Relaxed structures from a DFT study of the fcc Cu(111) / Pmmn Cu3Al(100) junction

They can include metastable forms and reference structures, such as a clean host or a free molecule. Learned potentials proposed many of the starting structures, and made any amorphous part.

The stack (5 Al and 35 Cu atoms), relaxed in r2SCAN under constraints:
40
Lattice="4.4282 0 0 0 5.0977 0 0 0 32" pbc="T T F"
Cu 1.495 0 6.5
Cu 3.709 1.274 6.5
Cu 1.495 2.549 6.5
Cu 3.709 3.823 6.5
Cu 2.967 0 8.55
Cu 0.753 1.274 8.55
Cu 2.967 2.549 8.55
Cu 0.753 3.823 8.55
Cu 0.012 0.007 10.59
Cu 2.226 1.281 10.592
Cu 0.012 2.556 10.591
Cu 2.226 3.832 10.592
Cu 1.48 0.003 12.641
Cu 3.695 1.276 12.641
Cu 1.483 2.552 12.641
Cu 3.695 3.826 12.642
Cu 2.951 0.006 14.696
Cu 0.739 1.283 14.692
Cu 2.954 2.555 14.696
Cu 0.74 3.828 14.693
Al 4.426 0.005 16.789
Cu 2.21 1.288 16.767
Cu 0.006 2.554 16.769
Cu 2.211 3.821 16.767
Cu 2.948 0.004 18.884
Cu 0.752 1.275 18.882
Al 2.964 2.553 18.887
Cu 0.752 3.828 18.882
Al 4.416 0.002 20.981
Cu 2.201 1.282 20.989
Cu 4.428 2.552 20.987
Cu 2.198 3.823 20.988
Cu 2.943 0.008 23.091
Cu 0.743 1.278 23.091
Al 2.954 2.557 23.091
Cu 0.743 3.835 23.091
Al 4.42 0.008 25.197
Cu 2.203 1.287 25.197
Cu 0.003 2.557 25.197
Cu 2.203 3.827 25.197

The stack (5 Al and 35 Cu atoms), relaxed in r2SCAN under constraints:
40
Lattice="4.4282 0 0 0 5.0977 0 0 0 32" pbc="T T F"
Cu 1.495 0 6.5
Cu 3.709 1.274 6.5
Cu 1.495 2.549 6.5
Cu 3.709 3.823 6.5
Cu 2.967 0 8.55
Cu 0.753 1.274 8.55
Cu 2.967 2.549 8.55
Cu 0.753 3.823 8.55
Cu 0.015 0.004 10.591
Cu 2.229 1.279 10.593
Cu 0.015 2.554 10.591
Cu 2.229 3.828 10.592
Cu 3.7 1.271 12.639
Cu 1.485 2.545 12.641
Cu 3.7 3.82 12.64
Cu 1.486 5.094 12.641
Cu 2.96 0 14.694
Cu 0.744 1.271 14.698
Cu 2.961 2.542 14.694
Cu 0.753 3.819 14.698
Cu 1.492 0.005 16.773
Cu 3.697 1.273 16.775
Cu 1.493 2.538 16.773
Al 3.704 3.822 16.787
Cu 2.954 0.002 18.884
Al 0.743 1.278 18.889
Cu 2.955 2.557 18.884
Cu 0.758 3.827 18.886
Cu 1.508 0.01 20.991
Cu 3.707 1.281 20.989
Cu 1.505 2.551 20.992
Al 3.719 3.83 20.984
Al 0.752 1.277 23.093
Cu 2.963 2.556 23.093
Cu 0.763 3.826 23.093
Cu 2.963 5.096 23.093
Cu 1.504 0.007 25.199
Cu 3.703 1.277 25.199
Cu 1.504 2.548 25.199
Al 3.715 3.826 25.199

The stack (5 Al and 35 Cu atoms), relaxed in r2SCAN under constraints:
40
Lattice="4.4282 0 0 0 5.0977 0 0 0 32" pbc="T T F"
Cu 1.495 0 6.5
Cu 3.709 1.274 6.5
Cu 1.495 2.549 6.5
Cu 3.709 3.823 6.5
Cu 2.967 0 8.55
Cu 0.753 1.274 8.55
Cu 2.967 2.549 8.55
Cu 0.753 3.823 8.55
Cu 0.014 0.007 10.592
Cu 2.227 1.28 10.59
Cu 0.014 2.554 10.592
Cu 2.227 3.829 10.59
Cu 3.696 1.275 12.643
Cu 1.486 2.549 12.643
Cu 3.699 3.824 12.638
Cu 1.486 5.097 12.643
Cu 0.746 1.276 14.694
Cu 2.961 2.556 14.698
Cu 0.742 3.825 14.693
Cu 2.962 5.096 14.699
Al 2.221 1.274 16.789
Cu 0.008 2.555 16.766
Cu 2.22 3.822 16.77
Cu 0.008 5.087 16.768
Cu 1.467 0.004 18.878
Cu 3.699 1.277 18.885
Cu 1.467 2.551 18.878
Al 3.685 3.825 18.89
Cu 0.019 0.002 20.99
Al 2.232 1.282 20.98
Cu 0.022 2.558 20.99
Cu 2.22 3.83 20.988
Cu 1.476 0.009 23.091
Cu 3.705 1.279 23.091
Cu 1.476 2.549 23.091
Al 3.693 3.828 23.091
Cu 0.017 0 25.197
Al 2.228 1.279 25.197
Cu 0.017 2.558 25.197
Cu 2.217 3.828 25.197

The stack (5 Al and 35 Cu atoms), relaxed in r2SCAN under constraints:
40
Lattice="4.4282 0 0 0 5.0977 0 0 0 32" pbc="T T F"
Cu 1.495 0 6.5
Cu 3.709 1.274 6.5
Cu 1.495 2.549 6.5
Cu 3.709 3.823 6.5
Cu 2.967 0 8.55
Cu 0.753 1.274 8.55
Cu 2.967 2.549 8.55
Cu 0.753 3.823 8.55
Cu 0.012 0.007 10.591
Cu 2.224 1.282 10.592
Cu 0.012 2.557 10.591
Cu 2.225 3.831 10.59
Cu 1.48 0.002 12.645
Cu 3.696 1.277 12.637
Cu 1.479 2.551 12.645
Cu 3.691 3.826 12.639
Cu 2.953 0.009 14.691
Cu 0.734 1.28 14.699
Cu 2.954 2.552 14.691
Cu 0.731 3.829 14.698
Cu 4.417 0.01 16.779
Cu 2.211 1.279 16.766
Cu 4.417 2.549 16.779
Al 2.209 3.828 16.777
Al 0.736 1.276 18.89
Cu 2.951 2.554 18.884
Cu 0.735 3.824 18.888
Cu 2.95 5.095 18.884
Cu 1.494 0.006 20.986
Cu 3.694 1.279 20.992
Cu 1.491 2.551 20.986
Al 3.701 3.828 20.997
Cu 2.944 0 23.095
Al 0.733 1.279 23.095
Cu 2.944 2.558 23.095
Cu 0.744 3.828 23.095
Cu 1.485 0.009 25.201
Cu 3.684 1.279 25.201
Cu 1.485 2.549 25.201
Al 3.696 3.828 25.201

The stack (5 Al and 35 Cu atoms), relaxed in r2SCAN under constraints:
40
Lattice="4.4282 0 0 0 5.0977 0 0 0 32" pbc="T T F"
Cu 1.495 0 6.5
Cu 3.709 1.274 6.5
Cu 1.495 2.549 6.5
Cu 3.709 3.823 6.5
Cu 2.967 0 8.55
Cu 0.753 1.274 8.55
Cu 2.967 2.549 8.55
Cu 0.753 3.823 8.55
Cu 0.013 0.011 10.59
Cu 2.228 1.285 10.591
Cu 0.013 2.56 10.591
Cu 2.228 3.834 10.591
Cu 1.48 0.005 12.643
Cu 3.695 1.28 12.644
Cu 1.479 2.555 12.642
Cu 3.694 3.829 12.644
Cu 0.003 0.01 14.705
Cu 2.224 1.288 14.702
Cu 0.012 2.559 14.705
Cu 2.225 3.829 14.702
Al 1.48 0.008 16.793
Cu 3.692 1.291 16.78
Cu 1.488 2.557 16.781
Cu 3.692 3.824 16.779
Cu 0 0.006 18.893
Cu 2.232 1.276 18.891
Al 0.015 2.555 18.898
Cu 2.232 3.831 18.891
Al 1.469 0.005 20.991
Cu 3.683 1.285 20.999
Cu 1.481 2.555 20.996
Cu 3.679 3.826 20.998
Cu 4.425 0.013 23.101
Cu 2.226 1.283 23.101
Al 0.009 2.562 23.101
Cu 2.226 3.84 23.101
Al 1.474 0.013 25.207
Cu 3.685 1.292 25.207
Cu 1.485 2.562 25.207
Cu 3.685 3.832 25.207

The stack (5 Al and 35 Cu atoms), relaxed in r2SCAN under constraints:
40
Lattice="4.4282 0 0 0 5.0977 0 0 0 32" pbc="T T F"
Cu 1.495 0 6.5
Cu 3.709 1.274 6.5
Cu 1.495 2.549 6.5
Cu 3.709 3.823 6.5
Cu 2.967 0 8.55
Cu 0.753 1.274 8.55
Cu 2.967 2.549 8.55
Cu 0.753 3.823 8.55
Cu 0.016 0.005 10.592
Cu 2.229 1.28 10.592
Cu 0.016 2.554 10.592
Cu 2.229 3.829 10.591
Cu 3.701 1.272 12.639
Cu 1.488 2.546 12.642
Cu 3.701 3.82 12.639
Cu 1.488 5.095 12.641
Cu 0.745 1.276 14.694
Cu 2.964 2.546 14.7
Cu 0.746 3.816 14.693
Cu 2.972 5.094 14.698
Cu 3.713 1.277 16.784
Cu 1.491 2.547 16.772
Cu 3.713 3.816 16.783
Al 1.494 5.097 16.775
Cu 2.971 0.005 18.889
Cu 0.756 1.275 18.887
Al 2.971 2.554 18.892
Cu 0.757 3.833 18.886
Al 0.007 0.001 20.999
Cu 2.218 1.279 20.988
Cu 0.015 2.551 20.994
Cu 2.215 3.823 20.988
Cu 2.962 0.002 23.097
Cu 0.762 1.272 23.097
Al 2.973 2.551 23.097
Cu 0.762 3.829 23.097
Al 0.01 0.002 25.203
Cu 2.221 1.281 25.203
Cu 0.022 2.551 25.203
Cu 2.221 3.821 25.203

One of the parted halves (20 Cu atoms), relaxed in r2SCAN with the first 8 atoms held:
20
Lattice="4.4282 0 0 0 5.0977 0 0 0 32" pbc="T T F"
Cu 1.495 0 6.5
Cu 3.709 1.274 6.5
Cu 1.495 2.549 6.5
Cu 3.709 3.823 6.5
Cu 2.967 0 8.55
Cu 0.753 1.274 8.55
Cu 2.967 2.549 8.55
Cu 0.753 3.823 8.55
Cu 2.225 1.271 10.594
Cu 0.011 2.546 10.594
Cu 2.226 3.82 10.594
Cu 0.011 5.094 10.594
Cu 3.697 1.268 12.639
Cu 1.482 2.543 12.638
Cu 3.696 3.816 12.639
Cu 1.483 5.091 12.639
Cu 0.745 1.268 14.665
Cu 2.959 2.542 14.666
Cu 0.745 3.817 14.665
Cu 2.959 5.091 14.665

One of the parted halves (5 Al and 15 Cu atoms), relaxed in r2SCAN with the first 8 atoms held:
20
Lattice="4.4282 0 0 0 5.0977 0 0 0 32" pbc="T T F"
Cu 1.476 0.009 23.091
Cu 3.705 1.279 23.091
Cu 1.476 2.549 23.091
Al 3.693 3.828 23.091
Cu 0.017 0 25.197
Al 2.228 1.279 25.197
Cu 0.017 2.558 25.197
Cu 2.217 3.828 25.197
Al 2.223 1.261 16.689
Cu 0.001 2.535 16.783
Cu 2.216 3.81 16.784
Cu 0.003 5.082 16.78
Cu 1.482 0.018 18.881
Cu 3.698 1.278 18.903
Cu 1.481 2.544 18.88
Al 3.698 3.827 18.878
Al 2.232 1.276 20.992
Cu 0.024 2.555 20.988
Cu 2.223 3.825 20.983
Cu 0.02 5.091 20.988
